Relaxed point defects in VP4 (C2/c)

Each is one defect in a periodic cell, named by the atoms that it adds and removes. Nearby atoms may have rearranged, and its site needn't be the most stable one. Unless it was free, the lattice is the bulk crystal's, which may come from another functional.

One interstitial H atom (HP48V12, net moment 1 μB), relaxed in r2SCAN with the lattice free:
61
Lattice="-7.4651 0.0047 5.7539 -15.8854 0.0001 0.2719 -14.928 -11.109 11.4958" pbc="T T T"
P -4.252 -0.937 1.128
P -9.496 -0.989 1.199
P -14.794 -0.957 1.277
P -7.418 -1.012 1.98
P -12.748 -0.962 2.067
P -18.068 -0.949 2.158
P -5.311 -2.535 3.982
P -10.607 -2.526 4.082
P -15.901 -2.528 4.17
V -6.905 -0.724 4.348
V -12.218 -0.726 4.47
V -17.504 -0.727 4.555
P -13.812 -2.534 4.847
P -8.515 -2.52 4.753
P -16.482 -4.546 4.946
P -11.184 -4.545 4.854
P -19.107 -2.528 4.935
P -21.78 -4.547 5.036
P -9.025 -6.529 6.817
P -14.299 -6.486 6.9
P -14.316 -3.034 6.948
P -9.051 -2.961 6.864
P -19.611 -6.519 6.995
P -19.637 -2.976 7.044
V -10.636 -4.779 7.245
V -15.948 -4.779 7.344
V -21.241 -4.777 7.429
P -12.241 -2.98 7.631
P -12.261 -6.528 7.686
P -17.549 -2.984 7.729
P -17.568 -6.522 7.784
P -22.846 -2.968 7.812
P -22.864 -6.523 7.87
P -15.407 -4.541 9.74
P -15.418 -8.079 9.795
P -20.693 -4.541 9.817
P -20.711 -8.073 9.876
P -25.99 -4.542 9.915
P -26.012 -8.081 9.972
V -17.029 -6.287 10.182
V -22.317 -6.278 10.258
V -27.617 -6.283 10.356
P -21.292 -10.088 10.643
P -15.998 -10.104 10.559
P -23.922 -8.075 10.65
P -18.632 -8.095 10.575
P -26.596 -10.1 10.737
P -29.22 -8.077 10.749
P -19.182 -8.567 12.683
P -24.434 -8.518 12.762
H -22.487 -10.459 12.888
P -29.743 -8.536 12.854
V -26.039 -10.332 13.136
V -20.856 -10.33 13.067
V -31.355 -10.328 13.239
P -22.32 -8.49 13.432
P -27.65 -8.533 13.524
P -32.965 -8.539 13.619
P -20.227 -10.086 15.437
P -25.512 -10.099 15.537
P -30.808 -10.089 15.628

One interstitial Cu atom (CuP64V16), relaxed in r2SCAN with the lattice free:
81
Lattice="-10.6183 0.0071 0.1766 5.301 11.0909 -0.0488 -6.2549 -22.2228 -11.2283" pbc="T T T"
P -7.805 -17.648 -10.17
P -7.825 -14.117 -10.159
P -5.156 -12.093 -10.25
P -13.117 -17.645 -10.068
P -13.137 -14.114 -10.067
P -10.473 -12.092 -10.146
P -15.801 -19.655 -9.964
P -10.486 -19.665 -10.048
V -4.125 -15.914 -9.859
V -9.432 -15.913 -9.782
V -1.483 -10.368 -9.805
V -6.78 -10.371 -9.706
P -5.729 -14.118 -9.482
P -3.104 -12.107 -9.47
P -5.757 -17.637 -9.38
P -11.04 -14.12 -9.392
P -8.414 -12.106 -9.376
P -3.086 -8.567 -9.431
P -11.064 -17.639 -9.292
P -8.399 -8.566 -9.335
P -6.255 -13.656 -7.373
P -3.583 -4.596 -7.437
P -11.563 -13.66 -7.283
P -6.245 -10.118 -7.328
P -3.615 -8.106 -7.325
P -8.899 -4.576 -7.331
P -11.552 -10.114 -7.247
P -8.928 -8.106 -7.227
V -7.864 -11.86 -7.001
V -13.179 -11.851 -6.91
V -10.528 -6.303 -6.855
V -5.223 -6.315 -6.94
P -1.517 -8.1 -6.657
P -4.156 -2.577 -6.67
P 1.141 -2.558 -6.744
P -4.188 -10.132 -6.56
P -1.538 -4.575 -6.638
P -9.501 -10.131 -6.465
P -6.833 -8.107 -6.55
P -6.85 -4.577 -6.545
P -4.648 -3.11 -4.574
P -7.296 -1.037 -4.608
P -2.037 -0.975 -4.631
P -9.972 -6.502 -4.475
P -4.689 -6.544 -4.549
P -10.012 -2.994 -4.452
P -7.366 -8.562 -4.439
P -12.677 -8.508 -4.363
V -6.311 -4.812 -4.154
V -0.988 -4.798 -4.242
V 1.643 0.751 -4.203
V -3.688 0.747 -4.087
P -2.575 -3.011 -3.862
P -2.641 -6.502 -3.757
P -7.918 -3.021 -3.763
P -5.181 -1.093 -3.805
P 0.019 -0.988 -3.848
P 0.039 2.535 -3.813
P -7.933 -6.533 -3.679
P -5.276 2.581 -3.717
Cu -6.651 0.413 -2.927
P -3.141 -2.533 -1.758
P -0.471 6.534 -1.803
P -8.447 -2.529 -1.661
P -3.126 1.008 -1.716
P -0.51 3.015 -1.709
P -5.78 6.544 -1.711
P -8.495 1.029 -1.571
P -5.793 3.082 -1.596
V -4.747 -0.735 -1.396
V -10.065 -0.738 -1.281
V -2.1 4.811 -1.329
V -7.413 4.829 -1.228
P 4.259 8.559 -1.125
P 1.58 3.059 -1.02
P 1.579 6.55 -1.016
P -1.043 8.557 -1.042
P -1.07 0.987 -0.938
P -3.697 3.025 -0.929
P -3.727 6.547 -0.935
P -6.391 1.06 -0.763

One interstitial Na atom (NaP64V16), relaxed in r2SCAN with the lattice free:
81
Lattice="-10.6282 0.0126 0.2002 5.3004 11.128 -0.0475 -6.2259 -22.3124 -11.3044" pbc="T T T"
P -5.16 -12.139 -10.316
P -7.801 -17.73 -10.212
P -7.82 -14.174 -10.246
P -10.475 -12.145 -10.209
P -10.486 -19.751 -10.076
P -13.114 -17.717 -10.101
P -13.134 -14.174 -10.143
P -15.808 -19.727 -9.97
V -9.423 -15.981 -9.87
V -4.115 -15.981 -9.944
V -1.479 -10.419 -9.844
V -6.79 -10.405 -9.662
P -5.723 -14.173 -9.564
P -3.094 -12.17 -9.568
P -11.033 -14.183 -9.47
P -3.084 -8.611 -9.469
P -5.747 -17.708 -9.43
P -8.412 -12.165 -9.437
P -11.054 -17.71 -9.336
P -8.403 -8.588 -9.34
P -6.25 -13.725 -7.453
P -3.58 -4.634 -7.508
P -11.552 -13.734 -7.359
P -3.613 -8.158 -7.361
P -8.9 -4.604 -7.378
P -11.555 -10.16 -7.262
P -6.235 -10.167 -7.314
P -8.928 -8.142 -7.236
V -7.854 -11.916 -7.069
V -13.17 -11.924 -7.001
V -5.22 -6.357 -6.963
V -10.528 -6.328 -6.871
P -4.14 -2.609 -6.752
P 1.147 -2.586 -6.826
P -1.51 -8.135 -6.707
P -1.532 -4.603 -6.71
P -4.164 -10.191 -6.587
P -6.829 -8.148 -6.555
P -6.845 -4.605 -6.601
P -9.493 -10.181 -6.498
P -7.336 -1.105 -4.679
P -2.034 -0.986 -4.681
P -4.692 -6.566 -4.564
P -4.633 -3.139 -4.647
P -9.947 -6.472 -4.489
P -10.021 -3.001 -4.502
P -7.368 -8.578 -4.439
P -12.686 -8.457 -4.393
V -0.982 -4.8 -4.311
V -6.305 -4.835 -4.204
V 1.617 0.757 -4.209
V -3.671 0.747 -4.118
P -2.56 -3.032 -3.916
P -5.178 -1.171 -3.907
P 0.021 -1.007 -3.889
P -2.643 -6.498 -3.776
P -7.929 -3.059 -3.813
P 0.029 2.561 -3.8
P -5.227 2.693 -3.751
P -7.915 -6.543 -3.671
Na -6.512 0.656 -3.059
P -3.132 -2.596 -1.802
P -0.485 6.525 -1.824
P -8.455 -2.565 -1.699
P -3.143 0.982 -1.712
P -0.526 2.999 -1.685
P -5.793 6.538 -1.727
P -5.82 3.031 -1.567
P -8.52 1.018 -1.478
V -4.734 -0.8 -1.401
V -10.082 -0.766 -1.284
V -2.122 4.798 -1.297
V -7.43 4.812 -1.197
P 4.255 8.546 -1.157
P -1.06 8.554 -1.064
P 1.561 3.031 -0.981
P 1.568 6.54 -1.039
P -3.741 6.552 -0.951
P -1.086 0.961 -0.926
P -3.73 2.988 -0.899
P -6.418 0.988 -0.63

One interstitial Mg atom (MgP64V16, net moment 0.7 μB), relaxed in r2SCAN with the lattice free:
81
Lattice="-10.6146 0.0108 0.1776 5.2953 11.1071 -0.0446 -6.2442 -22.2616 -11.2631" pbc="T T T"
P -5.158 -12.106 -10.284
P -7.803 -17.685 -10.19
P -7.819 -14.134 -10.201
P -10.472 -12.113 -10.171
P -10.485 -19.701 -10.057
P -13.108 -17.674 -10.086
P -13.13 -14.137 -10.108
P -15.796 -19.686 -9.968
V -4.123 -15.941 -9.889
V -9.424 -15.94 -9.829
V -1.485 -10.39 -9.817
V -6.785 -10.383 -9.665
P -5.728 -14.132 -9.515
P -3.102 -12.133 -9.514
P -5.753 -17.666 -9.403
P -11.034 -14.147 -9.431
P -8.414 -12.13 -9.393
P -3.088 -8.586 -9.446
P -11.055 -17.668 -9.309
P -8.399 -8.569 -9.328
P -3.586 -4.614 -7.472
P -6.259 -13.675 -7.405
P -8.899 -4.577 -7.354
P -11.554 -13.69 -7.321
P -11.552 -10.132 -7.257
P -6.243 -10.138 -7.302
P -3.618 -8.126 -7.34
P -8.927 -8.116 -7.226
V -13.169 -11.881 -6.958
V -7.863 -11.875 -7.02
V -10.522 -6.302 -6.87
V -5.229 -6.335 -6.94
P 1.137 -2.559 -6.776
P -1.516 -8.108 -6.688
P -1.541 -4.581 -6.671
P -4.145 -2.591 -6.71
P -4.172 -10.156 -6.571
P -6.85 -4.584 -6.568
P -9.501 -10.144 -6.47
P -6.84 -8.131 -6.525
P -7.307 -1.082 -4.653
P -4.63 -3.135 -4.613
P -2.062 -0.941 -4.622
P -4.697 -6.555 -4.549
P -9.935 -6.456 -4.498
P -10.018 -2.982 -4.48
P -7.398 -8.606 -4.413
P -12.665 -8.45 -4.397
V -0.986 -4.793 -4.276
V -6.305 -4.818 -4.175
V 1.64 0.756 -4.199
V -3.712 0.755 -4.082
P -2.563 -3.012 -3.887
P -5.125 -1.115 -3.89
P 0.009 -0.987 -3.857
P -2.646 -6.492 -3.76
P -7.927 -3.038 -3.782
P 0.023 2.547 -3.804
P -5.167 2.633 -3.78
P -7.907 -6.543 -3.677
Mg -6.502 0.657 -3.059
P -3.135 -2.568 -1.779
P -0.476 6.53 -1.809
P -8.446 -2.537 -1.676
P -3.129 0.99 -1.719
P -0.512 3.005 -1.694
P -5.779 6.542 -1.725
P -5.792 3.053 -1.603
P -8.501 1.013 -1.515
V -4.729 -0.764 -1.417
V -10.059 -0.749 -1.284
V -2.109 4.806 -1.311
V -7.408 4.815 -1.223
P -1.04 8.565 -1.057
P 4.259 8.554 -1.137
P 1.577 3.047 -0.995
P 1.575 6.542 -1.021
P -1.07 0.971 -0.933
P -3.708 3 -0.912
P -3.728 6.551 -0.946
P -6.389 1.004 -0.672

One interstitial O atom (OP64V16), relaxed in r2SCAN with the lattice free:
81
Lattice="-10.6368 0.0489 0.2331 5.2672 11.1171 -0.0226 -6.1241 -22.3471 -11.3518" pbc="T T T"
P -7.752 -17.722 -10.39
P -10.398 -19.751 -10.298
P -15.712 -19.74 -10.171
P -13.065 -17.698 -10.241
P -5.112 -12.204 -10.223
P -7.796 -14.211 -10.11
P -10.427 -12.174 -10.112
P -13.127 -14.16 -9.952
V -1.422 -10.457 -10.016
V -6.732 -10.441 -9.927
V -4.084 -16.02 -9.803
V -9.396 -15.992 -9.688
P -5.686 -17.778 -9.632
P -3.039 -8.64 -9.643
P -11.003 -17.752 -9.479
P -8.347 -8.63 -9.53
P -5.705 -14.21 -9.428
P -8.364 -12.172 -9.356
P -3.06 -12.18 -9.438
P -11.021 -14.172 -9.308
P -6.187 -10.241 -7.514
P -3.556 -8.198 -7.53
P -11.529 -10.189 -7.362
P -8.85 -8.212 -7.411
P -6.228 -13.784 -7.316
P -3.554 -4.645 -7.336
P -11.533 -13.734 -7.196
P -8.895 -4.605 -7.227
V -10.469 -6.396 -7.071
V -5.177 -6.392 -7.137
V -7.839 -11.957 -6.931
P -1.461 -8.191 -6.862
V -13.157 -11.916 -6.796
P -6.747 -8.216 -6.753
P -4.138 -10.201 -6.718
P 1.122 -2.636 -6.655
P -9.47 -10.199 -6.603
P -6.829 -4.658 -6.478
P -1.489 -4.705 -6.533
P -4.175 -2.635 -6.538
P -9.753 -6.73 -4.737
P -4.67 -6.56 -4.694
P -7.219 -8.718 -4.641
P -2.051 -0.994 -4.557
P -12.636 -8.527 -4.505
P -4.765 -2.999 -4.417
P -7.386 -1.016 -4.432
V 1.678 0.732 -4.352
P -10.106 -2.908 -4.294
V -3.679 0.714 -4.232
V -6.322 -4.839 -4.038
V -1.161 -4.686 -4.037
P 0.108 2.5 -3.953
P -7.744 -6.747 -3.877
P -2.629 -6.572 -3.903
P 0.005 -0.946 -3.784
P -5.289 2.469 -3.838
O -10.184 -5.661 -3.713
P -2.705 -2.946 -3.714
P -5.342 -0.98 -3.664
P -8.001 -3.02 -3.637
P -0.494 2.967 -1.855
P -3.16 0.962 -1.808
P -8.463 1 -1.692
P -5.815 3.034 -1.748
P -0.533 6.558 -1.687
P -3.209 -2.541 -1.602
P -8.504 -2.559 -1.528
V -2.13 4.78 -1.5
P -5.909 6.656 -1.466
V -7.475 4.84 -1.313
V -4.808 -0.746 -1.228
P 1.591 2.982 -1.166
V -10.106 -0.723 -1.124
P -3.732 3.007 -1.069
P -1.103 0.981 -1.034
P -6.413 1.024 -0.93
P 1.518 6.519 -0.89
P -1.144 8.559 -0.879
P 4.152 8.587 -0.937
P -3.806 6.532 -0.791

One interstitial He atom (HeP64V16), relaxed in r2SCAN with the lattice free:
81
Lattice="-10.6142 0.0049 0.1968 5.3025 11.1208 -0.0714 -6.2402 -22.2711 -11.2359" pbc="T T T"
P -7.823 -17.686 -10.231
P -5.158 -12.141 -10.199
P -10.477 -19.725 -10.116
P -13.119 -17.685 -10.118
P -7.835 -14.155 -10.087
P -10.467 -12.134 -10.103
P -15.787 -19.71 -10.043
P -13.154 -14.142 -9.981
V -1.478 -10.389 -9.911
V -4.141 -15.952 -9.794
V -6.789 -10.398 -9.811
V -9.447 -15.941 -9.68
P -5.766 -17.7 -9.472
P -3.083 -8.588 -9.518
P -5.744 -14.148 -9.409
P -3.111 -12.125 -9.411
P -8.393 -8.592 -9.434
P -11.065 -17.701 -9.346
P -11.058 -14.14 -9.309
P -8.418 -12.132 -9.323
P -6.248 -10.161 -7.405
P -3.61 -8.139 -7.409
P -3.595 -4.587 -7.372
P -6.27 -13.701 -7.299
P -11.556 -10.155 -7.302
P -8.916 -8.147 -7.327
P -8.901 -4.583 -7.289
P -11.579 -13.691 -7.199
V -10.523 -6.339 -6.98
V -5.217 -6.336 -7.029
V -7.878 -11.899 -6.915
V -13.187 -11.892 -6.806
P -1.518 -8.131 -6.739
P 1.123 -2.579 -6.688
P -4.199 -10.148 -6.624
P -6.824 -8.137 -6.645
P -1.54 -4.605 -6.605
P -4.185 -2.574 -6.592
P -9.506 -10.149 -6.525
P -6.85 -4.596 -6.508
P -9.987 -6.543 -4.604
P -4.682 -6.543 -4.609
P -2.036 -0.994 -4.586
P -7.349 -8.575 -4.53
P -4.714 -3.005 -4.477
P -7.344 -0.995 -4.484
P -12.657 -8.561 -4.423
P -10.018 -3.004 -4.374
V 1.646 0.752 -4.303
V -1.017 -4.795 -4.186
V -3.664 0.754 -4.197
V -6.315 -4.803 -4.095
P 0.042 2.552 -3.912
P -7.927 -6.562 -3.787
P -2.631 -6.558 -3.823
P -2.627 -2.999 -3.792
P 0.014 -0.984 -3.805
P -5.268 2.563 -3.815
P -7.93 -3.003 -3.69
P -5.295 -0.985 -3.705
He -4.615 4.803 -2.316
P -3.126 0.952 -1.78
P -0.495 2.994 -1.801
P -0.483 6.546 -1.766
P -3.171 -2.561 -1.68
P -8.45 0.977 -1.693
P -5.824 2.935 -1.671
P -8.456 -2.537 -1.577
P -5.82 6.624 -1.619
V -2.107 4.796 -1.413
V -4.765 -0.777 -1.288
V -7.417 4.801 -1.293
V -10.073 -0.747 -1.192
P 1.594 2.995 -1.118
P 4.215 8.596 -1.053
P -1.079 0.986 -1.001
P -3.711 2.946 -0.988
P 1.565 6.533 -0.978
P -1.065 8.556 -0.968
P -6.406 0.954 -0.903
P -3.734 6.594 -0.846

One interstitial C atom (CP64V16), relaxed in r2SCAN with the lattice free:
81
Lattice="-10.6459 -0.0404 0.1838 5.2816 -11.0432 -0.0314 6.201 -22.1625 11.2694" pbc="T T T"
P 1.069 -8.535 0.958
P -1.59 -6.534 0.995
P 1.051 -12.071 1.093
P -4.266 -8.561 1.069
P -6.913 -6.552 1.075
P -1.614 -3.012 1.142
P -4.245 -12.096 1.277
V -0.555 -10.325 1.294
P -6.931 -3.024 1.283
V -5.877 -10.368 1.463
V -3.229 -4.81 1.536
P 3.158 -8.543 1.647
V -8.551 -4.836 1.629
P -2.171 -8.571 1.738
P 5.754 -14.071 1.814
P 0.463 -6.547 1.775
P 0.441 -14.061 1.921
P 3.102 -12.032 1.885
P -4.862 -6.561 1.856
P -2.188 -12.045 2.074
P -0.091 -10.172 3.719
P 2.586 -15.659 3.894
P -5.358 -10.195 3.89
P -8.035 -8.164 3.942
P -2.711 -8.152 3.86
P -2.74 -15.664 3.988
P -0.088 -13.661 4.05
V 6.279 -17.388 4.138
P -5.45 -13.697 4.103
V 0.957 -17.404 4.203
V 3.619 -11.852 4.309
P 4.653 -19.195 4.514
P 1.986 -10.126 4.524
P -0.653 -19.197 4.586
V -1.694 -11.906 4.624
P 4.627 -15.68 4.685
P 2.01 -13.654 4.696
P -3.3 -10.164 4.687
P -0.679 -15.694 4.758
P -3.369 -13.684 4.812
P 4.785 -22.434 6.551
P 4.12 -19.62 6.641
P 1.482 -17.641 6.62
C 3.453 -23.503 6.666
P -1.143 -19.628 6.695
P -3.821 -17.64 6.733
P -1.167 -23.172 6.827
P 1.502 -14.11 6.811
P -3.956 -14.201 6.901
V 2.624 -21.552 6.967
V -2.729 -21.408 7.044
V -0.151 -15.871 7.167
P 6.246 -19.622 7.295
V -5.497 -15.952 7.292
P 3.438 -25.096 7.445
P 0.956 -19.697 7.357
P 3.523 -17.629 7.409
P 8.881 -25.139 7.456
P -1.76 -17.635 7.504
P 0.88 -23.164 7.603
P 6.472 -23.118 7.643
P 3.09 -21.252 9.426
P 5.701 -26.703 9.517
P -2.245 -21.235 9.497
P 0.422 -19.209 9.464
P 0.382 -26.74 9.624
P 3.011 -24.702 9.609
P -4.918 -19.229 9.592
V 9.394 -28.442 9.746
V 4.079 -28.461 9.849
P -2.29 -24.736 9.763
V 1.417 -22.938 10.036
V 6.776 -22.917 10.046
P 7.795 -30.244 10.117
P 2.458 -30.258 10.235
P 5.136 -21.188 10.23
P 7.755 -26.728 10.304
P 5.103 -24.71 10.307
P -0.192 -21.195 10.259
P 2.444 -26.735 10.378
P -0.2 -24.735 10.435

One interstitial Cl atom (ClP64V16, net moment 1 μB), relaxed in r2SCAN with the lattice free:
81
Lattice="10.6204 0.0046 -0.2229 -5.2984 11.1599 0.2827 6.1965 -22.1425 10.9809" pbc="T T T"
P 6.417 -0.993 0.857
P 6.404 2.542 0.91
P 1.124 -1.029 0.981
P 1.086 2.547 1.084
P -1.555 4.57 1.06
P 3.747 8.139 1.174
P 3.79 4.581 1.269
P -1.542 8.13 1.272
V -0.498 0.712 1.4
V 4.781 0.753 1.363
P 8.503 2.505 1.532
P 11.139 -3.023 1.579
P 8.468 -1.001 1.645
V 2.141 6.335 1.613
P 5.851 -3.003 1.676
V -3.16 6.329 1.714
P 3.171 -1.018 1.771
P 3.171 2.531 1.83
P 5.898 4.538 1.808
P 0.492 4.567 1.862
P 7.995 -4.607 3.72
P 2.67 -4.521 3.771
P 5.327 -2.561 3.785
P 0.079 0.878 3.8
P 5.318 0.988 3.795
V 11.803 -6.445 3.855
P -0.02 -2.622 3.927
P -2.629 2.902 3.873
P 2.639 2.952 3.928
V 6.34 -6.371 3.966
V 9.014 -0.793 4.053
P 4.805 -8.306 4.248
V 3.708 -0.773 4.185
P 10.045 -8.145 4.311
P 10.064 -4.648 4.504
P 7.408 -2.563 4.49
P 7.371 0.957 4.549
P 4.731 -4.567 4.598
P 2.055 -2.54 4.632
P 2.072 0.956 4.723
P 3.063 -6.517 5.57
P 4.082 -8.546 6.312
P 9.456 -11.963 6.385
P 4.175 -12.01 6.47
P 9.408 -8.492 6.462
P 1.178 -6.478 6.515
P 6.801 -6.4 6.457
P 6.84 -2.814 6.64
P 1.517 -2.906 6.792
V 7.764 -10.227 6.914
V 2.539 -10.255 6.952
P 14.194 -13.98 7.088
P 11.51 -8.491 7.141
V 5.28 -4.551 7.085
P 8.909 -13.957 7.197
P 11.52 -11.974 7.163
P 6.209 -12.031 7.276
P 6.096 -8.347 7.266
P 8.845 -6.451 7.257
V -0.169 -4.658 7.257
Cl 3.69 -5.982 8.052
P 11.096 -15.556 9.292
P 8.387 -13.572 9.337
P 8.387 -9.999 9.289
V 14.738 -17.343 9.369
P 5.756 -15.588 9.355
P 3.079 -13.564 9.442
P 3.096 -9.995 9.388
P 0.429 -8.003 9.493
P 5.688 -7.974 9.451
V 12.084 -11.762 9.605
V 6.772 -11.763 9.688
P 13.102 -19.138 9.763
P 7.807 -19.166 9.957
V 9.455 -17.268 9.983
P 13.147 -15.577 10.024
P 10.478 -13.552 10.037
P 10.452 -10.017 10.04
P 5.171 -13.568 10.119
P 7.779 -15.546 10.241
P 5.142 -10.015 10.19

One interstitial F atom (FP64V16, net moment 1 μB), relaxed in r2SCAN with the lattice free:
81
Lattice="-10.6392 -0.0448 0.2318 5.2735 -11.105 0.0023 6.1369 -22.346 11.392" pbc="T T T"
P 1.028 -8.585 0.999
P -4.293 -8.569 1.122
P -1.621 -6.56 1.055
P -6.952 -6.566 1.165
P -1.655 -3.002 1.19
P -4.32 -12.151 1.29
P 0.936 -12.206 1.291
P -7 -3.061 1.344
V -0.631 -10.39 1.438
V -5.924 -10.38 1.475
V -3.258 -4.832 1.583
P 3.114 -8.562 1.677
V -8.597 -4.85 1.708
P -2.212 -8.59 1.822
P 0.432 -6.574 1.805
P 5.71 -14.106 1.865
P -4.896 -6.581 1.941
P 0.365 -14.189 2.037
P 3.042 -12.086 1.96
P -2.27 -12.113 2.091
P -5.415 -10.223 3.936
P -0.097 -10.19 3.86
P -2.743 -8.164 3.937
P 2.547 -15.723 3.978
P -8.069 -8.194 4.031
P -2.777 -15.736 4.101
P -0.154 -13.73 4.139
V 6.24 -17.452 4.193
P -5.459 -13.726 4.217
V 0.912 -17.483 4.341
V 3.577 -11.905 4.406
V -1.747 -11.917 4.533
P 4.625 -19.252 4.595
P 1.968 -10.149 4.615
P -0.704 -19.299 4.711
P 4.609 -15.719 4.733
P -3.366 -10.173 4.742
P 1.954 -13.725 4.78
P -0.726 -15.758 4.884
P -3.368 -13.73 4.898
P 4.099 -19.714 6.717
P -1.218 -19.753 6.821
P -3.855 -17.723 6.837
P 1.447 -17.713 6.754
P 4.099 -23.277 6.888
P 1.446 -14.174 6.888
P -1.208 -23.294 7.01
P -3.889 -14.157 7.008
V 2.536 -21.48 7.099
V -2.835 -21.554 7.209
V -0.184 -15.986 7.282
P 6.219 -19.702 7.36
V -5.497 -15.995 7.38
P 0.881 -19.763 7.492
P 3.504 -17.703 7.503
P 8.811 -25.263 7.567
P 6.164 -23.241 7.637
P -1.803 -17.75 7.628
P 3.472 -25.297 7.684
P 0.858 -23.222 7.821
P 3.249 -21.059 9.235
P 0.328 -19.37 9.61
P 5.599 -26.888 9.675
P -2.33 -21.389 9.651
P -4.899 -19.259 9.703
P 0.299 -26.951 9.78
P 2.899 -24.957 9.81
V 9.304 -28.614 9.905
P -2.418 -24.942 9.918
V 4.01 -28.668 10.028
V 6.663 -23.068 10.077
P 5.207 -21.195 10.231
P 7.688 -30.361 10.286
V 1.178 -23.262 10.309
P 2.437 -30.444 10.418
P 7.645 -26.915 10.442
P -0.295 -21.371 10.45
P 4.999 -24.882 10.475
P 2.351 -26.974 10.56
P -0.359 -25.001 10.623
F 2.785 -22.119 10.578

One interstitial B atom (BP64V16, net moment 1 μB), relaxed in r2SCAN with the lattice free:
81
Lattice="-10.5542 0.0081 0.187 5.2685 11.0919 -0.0004 -6.2055 -22.279 -11.3474" pbc="T T T"
P -13.078 -17.677 -10.351
P -7.761 -17.696 -10.368
P -10.402 -19.73 -10.316
P -15.683 -19.714 -10.233
P -5.129 -12.184 -10.207
P -7.803 -14.194 -10.075
P -10.395 -12.183 -10.123
P -13.07 -14.193 -9.977
V -1.456 -10.436 -10.012
V -6.738 -10.426 -9.915
V -9.402 -15.988 -9.712
V -4.111 -15.973 -9.711
P -11.026 -17.723 -9.556
P -5.716 -17.729 -9.576
P -8.336 -8.62 -9.551
P -3.052 -8.641 -9.619
P -5.72 -14.177 -9.384
P -3.084 -12.16 -9.425
P -10.984 -14.177 -9.314
P -8.358 -12.155 -9.328
P -6.207 -10.2 -7.495
P -3.573 -8.184 -7.516
P -11.497 -10.196 -7.398
P -8.874 -8.179 -7.437
P -3.592 -4.632 -7.358
P -6.251 -13.731 -7.275
P -11.512 -13.716 -7.207
V -5.209 -6.383 -7.21
P -8.833 -4.634 -7.182
V -10.458 -6.369 -7.033
V -7.828 -11.92 -6.907
V -13.118 -11.932 -6.816
P -6.792 -8.164 -6.762
P -1.49 -8.171 -6.815
P -4.164 -10.177 -6.703
P -9.452 -10.178 -6.621
P 1.1 -2.654 -6.585
P -1.562 -4.687 -6.54
P -4.161 -2.621 -6.534
P -6.768 -4.654 -6.42
P -4.817 -6.733 -4.868
P -7.345 -8.582 -4.638
P -9.981 -6.529 -4.574
P -12.525 -8.586 -4.5
P -7.31 -1.096 -4.453
P -1.967 -1.022 -4.54
P -4.677 -2.996 -4.404
P -9.989 -3.149 -4.294
V 1.662 0.665 -4.327
V -3.611 0.697 -4.247
V -1.177 -4.908 -4.071
V -6.069 -4.896 -3.956
P 0.008 2.404 -3.953
P -5.157 2.472 -3.863
B -2.006 -6.889 -3.828
P -7.863 -6.549 -3.819
P 0.068 -1.082 -3.753
P -2.575 -2.984 -3.743
P -5.273 -0.998 -3.667
P -3.457 -5.66 -3.584
P -7.859 -3.125 -3.649
P -0.481 2.944 -1.853
P -3.101 0.945 -1.824
P -5.765 3.009 -1.786
P -8.374 0.925 -1.726
P -8.398 -2.616 -1.554
P -3.116 -2.568 -1.613
P -5.778 6.486 -1.587
P -0.429 6.514 -1.581
V -7.412 4.777 -1.529
V -2.04 4.764 -1.461
V -9.988 -0.803 -1.158
V -4.729 -0.775 -1.247
P 1.608 2.963 -1.205
P -3.662 2.982 -1.076
P -1.058 0.946 -1.041
P -6.331 1 -0.95
P 4.23 8.498 -0.936
P -3.709 6.448 -0.804
P 1.634 6.491 -0.775
P -1.054 8.517 -0.839
